Relaxed structures: F-43m InP(110) on Pnma SrZrO3(001)

2 cells of InP(110) on 1 of SrZrO3(001), with [001] along [100]; the film is strained by −1.0% and −1.5% in the plane and +1.0% along its normal. The learned potential PET-MAD placed the film on the substrate, for up to three pairs of terminations. DFT then relaxed up to 6 Å on each side of the interface, with the rest of the substrate held and the rest of the film rigid, and the same atoms of each slab alone.

The interface (22 In, 42 O, 22 P, 14 Sr and 14 Zr atoms), relaxed in r2SCAN+rVV10:
114
Lattice="5.8258 0 0 0 8.203 0 0 0 56" pbc="T T F"
O 1.919 0.054 6.912
O 1.92 4.051 6.911
O 5.608 6.154 7.414
Sr 3.055 6.155 7.623
Sr 3.083 2.054 7.785
O 5.647 2.052 7.859
Zr 0.242 4.15 7.854
Zr 0.242 8.158 7.853
O 4.127 4.293 9.007
O 4.128 8.012 9.007
O 1.122 4.355 9.608
O 1.123 7.947 9.605
O 2.739 2.052 10.278
Zr 2.95 0.008 10.678
Sr 0.183 2.052 10.74
Zr 2.95 4.094 10.679
Sr 5.63 6.154 10.712
O 3.033 6.153 11.088
O 4.588 0.313 11.931
O 4.588 3.789 11.931
O 1.675 0.313 12.367
O 1.675 3.789 12.367
O 0.107 6.152 13.174
Zr 0 0 13.595
Sr 3.091 2.051 13.559
Zr 0 4.102 13.595
Sr 2.735 6.152 13.63
O 5.718 2.051 14.015
O 4.151 4.414 14.822
O 4.151 7.89 14.822
O 1.238 4.414 15.258
O 1.238 7.89 15.258
O 2.806 2.051 16.065
Sr 5.648 6.152 16.45
Zr 2.913 0 16.486
Sr 0.178 2.051 16.521
Zr 2.913 4.102 16.486
O 3.02 6.152 16.906
O 4.588 0.313 17.713
O 4.588 3.789 17.713
O 1.675 0.313 18.149
O 1.675 3.789 18.149
O 0.107 6.152 18.956
Sr 3.091 2.051 19.341
Zr 0 0 19.377
Zr 0 4.102 19.377
Sr 2.735 6.152 19.412
O 5.718 2.051 19.797
O 4.151 4.414 20.604
O 4.151 7.89 20.604
O 1.244 4.355 21.047
O 1.244 7.949 21.047
O 2.852 2.05 21.984
Sr 5.652 6.152 22.206
Sr 0.126 2.05 22.309
Zr 2.914 4.121 22.278
Zr 2.914 8.181 22.278
O 2.99 6.151 22.559
O 4.71 0.112 23.387
O 4.71 3.991 23.387
O 1.871 0.117 24.093
O 1.871 3.979 24.093
O 5.813 6.152 24.693
O 5.761 2.05 24.889
Zr 0 0 25.09
Sr 3.177 2.046 25.097
Zr 5.825 4.101 25.09
Sr 3.084 6.148 25.065
O 4.198 8.144 26.25
O 4.197 4.145 26.25
P 1.596 2.024 27.705
P 1.545 6.126 27.689
In 3.074 4.095 28.07
In 3.075 8.163 28.071
In 0.326 2.022 29.901
In 0.317 6.124 29.914
P 4.669 4.073 30.008
P 4.67 8.175 30.008
P 1.726 2.022 32.044
P 1.733 6.124 32.044
In 3.212 4.071 32.087
In 3.212 8.177 32.087
In 0.313 2.021 34.166
P 4.658 4.073 34.166
In 0.313 6.123 34.166
P 4.658 8.175 34.166
P 1.745 2.022 36.267
In 3.226 4.072 36.268
P 1.745 6.124 36.267
In 3.226 8.174 36.268
In 0.313 2.021 38.369
P 4.658 4.073 38.369
In 0.313 6.123 38.369
P 4.658 8.175 38.369
P 1.745 2.022 40.471
In 3.226 4.072 40.471
P 1.745 6.124 40.471
In 3.226 8.174 40.471
In 0.313 2.021 42.573
P 4.658 4.073 42.573
In 0.313 6.123 42.573
P 4.658 8.175 42.573
In 3.203 4.076 44.637
In 3.203 8.177 44.637
P 1.713 2.025 44.698
P 1.713 6.126 44.698
P 4.65 4.076 46.746
P 4.65 8.177 46.746
In 0.302 2.025 46.854
In 0.302 6.126 46.854
In 2.805 4.079 48.437
In 2.805 8.18 48.437
P 1.554 2.027 49.104
P 1.554 6.128 49.104

The strained slab of F-43m InP(110) alone (22 In and 22 P atoms), relaxed in r2SCAN+rVV10:
44
Lattice="5.8258 0 0 0 8.203 0 0 0 34.56" pbc="T T F"
P 1.545 2.021 6.531
P 1.545 6.122 6.531
In 2.8 4.072 7.205
In 2.8 8.173 7.205
In 0.31 2.02 8.779
In 0.31 6.121 8.779
P 4.651 4.071 8.902
P 4.651 8.172 8.902
P 1.708 2.019 10.947
P 1.708 6.121 10.947
In 3.199 4.07 11.005
In 3.199 8.172 11.005
In 0.308 2.017 13.076
P 4.653 4.069 13.076
In 0.308 6.119 13.076
P 4.653 8.17 13.076
P 1.74 2.018 15.178
In 3.221 4.068 15.178
P 1.74 6.12 15.178
In 3.221 8.169 15.178
In 0.308 2.017 17.28
P 4.653 4.069 17.28
In 0.308 6.119 17.28
P 4.653 8.17 17.28
P 1.74 2.018 19.381
In 3.221 4.068 19.382
P 1.74 6.12 19.381
In 3.221 8.169 19.382
In 0.308 2.017 21.483
P 4.653 4.069 21.483
In 0.308 6.119 21.483
P 4.653 8.17 21.483
In 3.199 4.072 23.547
In 3.199 8.173 23.547
P 1.708 2.021 23.609
P 1.708 6.122 23.609
P 4.645 4.072 25.656
P 4.645 8.173 25.656
In 0.297 2.021 25.764
In 0.297 6.122 25.764
In 2.801 4.075 27.347
In 2.801 8.176 27.347
P 1.55 2.022 28.014
P 1.55 6.124 28.014

The interface (22 In, 42 O, 22 P, 14 Sr and 14 Zr atoms), relaxed in r2SCAN+rVV10:
114
Lattice="5.8258 0 0 0 8.203 0 0 0 56" pbc="T T F"
O 3.854 0.058 6.825
O 1.856 3.995 6.949
O 0.119 6.17 7.501
Sr 2.794 6.202 7.783
Sr 2.951 2.092 7.875
Zr 0.204 4.144 7.939
Zr 5.497 8.143 7.85
O 5.69 2.047 8.063
O 4.084 4.371 9.025
O 1.447 8.005 9.289
O 4.395 7.757 9.415
O 1.12 4.295 9.685
O 2.854 2.05 10.38
Sr 0.147 2.05 10.774
Zr 2.958 4.105 10.766
Sr 5.743 6.191 10.78
Zr 2.89 8.201 10.779
O 2.907 6.142 11.2
O 4.588 0.313 12.01
O 4.588 3.789 12.01
O 1.675 0.313 12.447
O 1.675 3.789 12.447
O 0.107 6.152 13.253
Sr 3.091 2.051 13.638
Zr 0 0 13.674
Zr 0 4.102 13.674
Sr 2.735 6.152 13.71
O 5.718 2.051 14.095
O 4.151 4.414 14.901
O 4.151 7.89 14.901
O 1.238 4.414 15.338
O 1.238 7.89 15.338
O 2.806 2.051 16.144
Sr 5.648 6.152 16.529
Zr 2.913 0 16.565
Sr 0.178 2.051 16.601
Zr 2.913 4.102 16.565
O 3.02 6.152 16.985
O 4.588 0.313 17.792
O 4.588 3.789 17.792
O 1.675 0.313 18.228
O 1.675 3.789 18.228
O 0.107 6.152 19.035
Sr 3.091 2.051 19.42
Zr 0 0 19.456
Zr 0 4.102 19.456
Sr 2.735 6.152 19.491
O 5.718 2.051 19.876
O 4.151 4.414 20.683
O 4.151 7.89 20.683
O 1.244 4.354 21.127
O 1.244 7.95 21.127
O 2.856 2.05 22.06
Sr 5.654 6.151 22.285
Sr 0.126 2.05 22.389
Zr 2.913 4.121 22.357
Zr 2.913 8.181 22.357
O 2.985 6.151 22.639
O 4.708 0.108 23.467
O 4.709 3.994 23.466
O 1.868 0.124 24.17
O 1.868 3.972 24.17
O 0 6.152 24.774
O 5.754 2.051 24.973
Sr 3.071 6.148 25.144
Zr 5.822 0 25.169
Sr 3.172 2.046 25.182
Zr 5.821 4.101 25.17
O 4.192 4.15 26.328
O 4.193 8.139 26.328
P 1.596 2.022 27.789
P 1.541 6.124 27.774
In 3.072 4.095 28.151
In 3.073 8.16 28.152
In 0.324 2.019 29.983
In 0.313 6.121 29.999
P 4.666 4.07 30.091
P 4.665 8.172 30.092
P 1.722 2.02 32.127
P 1.73 6.12 32.128
In 3.208 4.067 32.17
In 3.208 8.175 32.17
In 0.31 2.019 34.249
P 4.655 4.071 34.249
In 0.31 6.121 34.249
P 4.655 8.172 34.249
P 1.742 2.02 36.35
In 3.223 4.07 36.351
P 1.742 6.122 36.35
In 3.223 8.172 36.351
In 0.31 2.019 38.452
P 4.655 4.071 38.452
In 0.31 6.121 38.452
P 4.655 8.172 38.452
P 1.742 2.02 40.554
In 3.223 4.07 40.554
P 1.742 6.122 40.554
In 3.223 8.172 40.554
In 0.31 2.019 42.656
P 4.655 4.071 42.656
In 0.31 6.121 42.656
P 4.655 8.172 42.656
In 3.2 4.074 44.72
In 3.2 8.175 44.72
P 1.71 2.023 44.781
P 1.71 6.124 44.781
P 4.647 4.074 46.829
P 4.647 8.175 46.829
In 0.299 2.023 46.937
In 0.299 6.124 46.937
In 2.802 4.077 48.52
In 2.802 8.178 48.52
P 1.551 2.025 49.187
P 1.551 6.126 49.187
